Relaxed structures: Pnma PtGe(001) on Fm-3m CoSi2(110)

6 cells of PtGe(001) on 6 of CoSi2(110), with [010] along [001]; the film is strained by −2.2% and −4.7% in the plane and +4.3% along its normal. The learned potential PET-MAD placed the film on the substrate, for up to three pairs of terminations. DFT then relaxed up to 6 Å on each side of the interface, with the rest of the substrate held and the rest of the film rigid, and the same atoms of each slab alone.

The interface (42 Co, 48 Ge, 48 Pt and 84 Si atoms), relaxed in r2SCAN+rVV10:
222
Lattice="0 10.6159 0 -11.2598 0 0 0 0 38.4" pbc="T T F"
Co -7.511 0.003 6.826
Co -3.758 0.003 6.826
Co -0.004 0.003 6.826
Co -7.511 5.311 6.826
Co -3.758 5.311 6.826
Co -0.004 5.311 6.826
Si -9.386 1.279 6.895
Si -5.633 1.279 6.895
Si -1.879 1.279 6.895
Si -9.386 4.032 6.89
Si -5.633 4.032 6.89
Si -1.88 4.032 6.89
Si -9.386 6.587 6.895
Si -5.633 6.587 6.895
Si -1.879 6.587 6.895
Si -9.386 9.34 6.89
Si -5.633 9.34 6.89
Si -1.88 9.34 6.89
Si -7.506 1.322 8.669
Si -3.753 1.322 8.669
Si 0 1.322 8.669
Co -9.384 2.656 8.695
Co -5.631 2.656 8.695
Co -1.877 2.656 8.695
Si -7.507 3.993 8.669
Si -3.753 3.993 8.669
Si 0 3.993 8.669
Si -7.506 6.63 8.669
Si -3.753 6.63 8.669
Si 0 6.63 8.669
Co -9.384 7.964 8.695
Co -5.631 7.964 8.695
Co -1.877 7.964 8.695
Si -7.507 9.3 8.669
Si -3.753 9.3 8.669
Si 0 9.3 8.669
Co -7.508 0.001 10.537
Co -3.755 0.001 10.537
Co -0.002 0.001 10.537
Co -7.508 5.309 10.537
Co -3.755 5.309 10.537
Co -0.002 5.309 10.537
Si -9.384 1.327 10.569
Si -5.63 1.327 10.569
Si -1.877 1.327 10.569
Si -9.383 3.986 10.571
Si -5.63 3.986 10.571
Si -1.877 3.986 10.571
Si -9.384 6.635 10.569
Si -5.63 6.635 10.569
Si -1.877 6.635 10.569
Si -9.383 9.294 10.571
Si -5.63 9.294 10.571
Si -1.877 9.294 10.571
Si -7.506 1.327 12.42
Si -3.753 1.327 12.42
Si 0 1.327 12.42
Co -9.383 2.654 12.42
Co -5.63 2.654 12.42
Co -1.877 2.654 12.42
Si -7.506 3.981 12.42
Si -3.753 3.981 12.42
Si 0 3.981 12.42
Si -7.506 6.635 12.42
Si -3.753 6.635 12.42
Si 0 6.635 12.42
Co -9.383 7.962 12.42
Co -5.63 7.962 12.42
Co -1.877 7.962 12.42
Si -7.506 9.289 12.42
Si -3.753 9.289 12.42
Si 0 9.289 12.42
Co -7.502 0 14.284
Co -0.011 0.005 14.287
Si -9.386 1.321 14.279
Si -5.618 1.319 14.294
Si -1.886 1.322 14.296
Si -9.385 3.999 14.273
Si -5.619 3.983 14.289
Si -1.883 3.985 14.29
Co -7.489 5.31 14.292
Co -3.752 5.334 14.292
Co -0.018 5.311 14.309
Si -9.384 6.604 14.251
Si -5.622 6.654 14.306
Si -1.878 6.669 14.347
Si -9.389 9.31 14.259
Si -5.623 9.288 14.297
Si -1.878 9.27 14.341
Co -3.75 10.598 14.327
Si -7.482 1.297 16.128
Si -0.007 1.331 16.149
Si -7.475 4.022 16.14
Si -3.753 3.95 16.093
Si -7.501 6.644 16.14
Co -9.405 7.937 16.071
Si -7.521 9.281 16.127
Si -3.75 1.315 16.191
Co -5.624 2.643 16.19
Co -9.358 2.673 16.152
Co -1.891 2.652 16.183
Si -0.017 3.996 16.178
Si -0.03 6.604 16.2
Si -3.747 6.66 16.173
Co -5.651 7.987 16.204
Si -3.741 9.323 16.235
Si -0.009 9.307 16.154
Co -1.868 7.984 16.349
Si -9.3 1.262 17.824
Si -9.3 4.059 17.836
Si -9.372 9.277 17.844
Co -3.725 5.228 17.927
Si -9.384 6.659 17.881
Co -11.207 0.042 18.023
Si -5.736 4.005 17.969
Si -1.877 3.961 18.023
Si -5.6 6.586 17.992
Si -5.628 9.39 17.964
Co -7.536 10.551 18.048
Co -3.704 0.095 18.142
Si -5.811 1.385 18.052
Si -1.793 1.41 18.069
Co -11.235 5.246 18.146
Co -7.528 5.396 18.077
Si -1.847 6.555 18.125
Si -1.814 9.413 18.122
Ge -4.506 8.057 19.769
Ge -10.009 8.121 19.931
Ge -10.49 1.079 19.967
Ge -4.222 1.302 19.972
Ge -4.271 4.57 20.001
Pt -1.004 2.932 20.09
Ge -10.186 4.573 20.07
Pt -6.241 2.91 20.192
Pt -0.763 6.582 20.384
Pt -0.726 9.625 20.393
Pt -6.334 9.858 20.442
Pt -6.358 6.256 20.496
Pt -3.549 9.894 21.213
Pt -9.245 2.701 21.352
Pt -9.132 6.332 21.438
Pt -3.572 6.46 21.426
Pt -9.142 10.021 21.359
Pt -3.425 2.902 21.556
Ge -1.75 1.007 21.815
Ge -7.349 1.118 21.774
Ge -7.475 4.468 21.829
Ge -7.457 8.145 21.806
Ge -1.737 4.728 21.873
Ge -1.817 8.142 22.01
Ge -5.335 9.931 22.882
Ge -11.008 2.852 22.974
Ge -5.361 2.854 22.959
Ge -10.952 6.43 22.987
Ge -5.421 6.363 22.956
Ge -10.936 9.896 22.967
Pt -3.497 1.053 23.743
Pt -9.118 1.078 23.764
Pt -9.139 4.552 23.761
Pt -3.497 4.658 23.787
Pt -9.108 8.166 23.757
Pt -3.57 8.197 23.77
Pt -6.323 1.064 24.386
Pt -0.702 1.062 24.39
Pt -6.351 4.599 24.429
Pt -0.702 4.654 24.411
Pt -6.335 8.175 24.397
Pt -0.748 8.169 24.452
Ge -2.461 2.846 25.137
Ge -8.09 6.375 25.139
Ge -8.088 2.821 25.169
Ge -2.482 6.412 25.172
Ge -8.085 9.931 25.154
Ge -2.477 9.938 25.17
Ge -10.236 1.074 26.165
Ge -4.606 1.074 26.165
Ge -10.236 4.612 26.165
Ge -4.606 4.612 26.165
Ge -10.236 8.151 26.165
Ge -4.606 8.151 26.165
Pt -6.341 2.855 26.91
Pt -0.711 2.855 26.91
Pt -6.341 6.394 26.91
Pt -0.711 6.394 26.91
Pt -6.341 9.932 26.91
Pt -0.711 9.932 26.91
Pt -9.148 2.845 27.55
Pt -3.518 2.845 27.55
Pt -9.148 6.383 27.55
Pt -3.518 6.383 27.55
Pt -9.148 9.922 27.55
Pt -3.518 9.922 27.55
Ge -7.442 1.081 28.342
Ge -1.812 1.081 28.342
Ge -7.442 4.62 28.342
Ge -1.812 4.62 28.342
Ge -7.442 8.159 28.342
Ge -1.812 8.159 28.342
Ge -10.822 2.844 29.401
Ge -5.192 2.844 29.401
Ge -10.822 6.383 29.401
Ge -5.192 6.383 29.401
Ge -10.822 9.921 29.401
Ge -5.192 9.921 29.401
Pt -9.126 1.072 30.172
Pt -3.496 1.072 30.172
Pt -9.126 4.61 30.172
Pt -3.496 4.61 30.172
Pt -9.126 8.149 30.172
Pt -3.496 8.149 30.172
Pt -6.388 1.075 30.605
Pt -0.758 1.075 30.605
Pt -6.388 4.614 30.605
Pt -0.758 4.614 30.605
Pt -6.388 8.152 30.605
Pt -0.758 8.152 30.605
Ge -8.074 2.844 31.63
Ge -2.444 2.844 31.63
Ge -8.074 6.383 31.63
Ge -2.444 6.383 31.63
Ge -8.074 9.921 31.63
Ge -2.444 9.921 31.63

The strained slab of Pnma PtGe(001) alone (48 Ge and 48 Pt atoms), relaxed in r2SCAN+rVV10:
96
Lattice="0 10.6159 0 -11.2598 0 0 0 0 25.6" pbc="T T F"
Ge -10.31 1.088 6.822
Ge -4.579 4.627 6.83
Ge -10.238 8.18 6.845
Ge -4.681 1.098 6.851
Ge -10.329 4.62 6.861
Ge -4.699 8.172 6.874
Pt -0.696 2.845 7.931
Pt -6.298 2.929 7.936
Pt -6.314 6.325 7.942
Pt -0.689 6.444 7.941
Pt -6.325 9.943 7.932
Pt -0.671 9.913 7.935
Pt -9.239 2.838 8.283
Pt -3.579 2.827 8.291
Pt -9.238 6.375 8.293
Pt -3.599 6.425 8.3
Pt -9.206 9.983 8.277
Pt -3.609 9.952 8.297
Ge -7.514 1.127 9.039
Ge -1.923 4.641 9.006
Ge -7.56 8.146 8.982
Ge -1.898 1.067 9.059
Ge -7.588 4.617 9.067
Ge -1.933 8.187 9.056
Ge -10.89 2.858 10.175
Ge -5.236 2.872 10.177
Ge -10.887 6.41 10.181
Ge -5.258 6.394 10.181
Ge -10.857 9.935 10.172
Ge -5.267 9.938 10.177
Pt -9.142 1.098 10.912
Pt -3.523 1.084 10.921
Pt -9.17 4.626 10.938
Pt -3.504 4.634 10.911
Pt -9.128 8.168 10.901
Pt -3.531 8.173 10.926
Pt -6.326 1.102 11.605
Pt -0.695 1.085 11.604
Pt -6.327 4.629 11.616
Pt -0.701 4.634 11.605
Pt -6.326 8.168 11.61
Pt -0.691 8.179 11.611
Ge -8.069 2.86 12.34
Ge -2.433 2.859 12.33
Ge -8.066 6.402 12.334
Ge -2.433 6.404 12.333
Ge -8.062 9.94 12.328
Ge -2.439 9.938 12.338
Ge -10.224 1.087 13.362
Ge -4.594 1.087 13.362
Ge -10.224 4.626 13.362
Ge -4.594 4.626 13.362
Ge -10.224 8.164 13.362
Ge -4.594 8.164 13.362
Pt -6.329 2.869 14.107
Pt -0.699 2.869 14.107
Pt -6.329 6.407 14.107
Pt -0.699 6.407 14.107
Pt -6.329 9.946 14.107
Pt -0.699 9.946 14.107
Pt -9.136 2.858 14.747
Pt -3.506 2.858 14.747
Pt -9.136 6.397 14.747
Pt -3.506 6.397 14.747
Pt -9.136 9.935 14.747
Pt -3.506 9.935 14.747
Ge -7.43 1.095 15.539
Ge -1.8 1.095 15.539
Ge -7.43 4.633 15.539
Ge -1.8 4.633 15.539
Ge -7.43 8.172 15.539
Ge -1.8 8.172 15.539
Ge -10.81 2.857 16.599
Ge -5.18 2.857 16.599
Ge -10.81 6.396 16.599
Ge -5.18 6.396 16.599
Ge -10.81 9.935 16.599
Ge -5.18 9.935 16.599
Pt -9.113 1.085 17.369
Pt -3.484 1.085 17.369
Pt -9.113 4.624 17.369
Pt -3.484 4.624 17.369
Pt -9.113 8.162 17.369
Pt -3.484 8.162 17.369
Pt -6.376 1.089 17.802
Pt -0.746 1.089 17.802
Pt -6.376 4.627 17.802
Pt -0.746 4.627 17.802
Pt -6.376 8.166 17.802
Pt -0.746 8.166 17.802
Ge -8.062 2.857 18.828
Ge -2.432 2.857 18.828
Ge -8.062 6.396 18.828
Ge -2.432 6.396 18.828
Ge -8.062 9.935 18.828
Ge -2.432 9.935 18.828
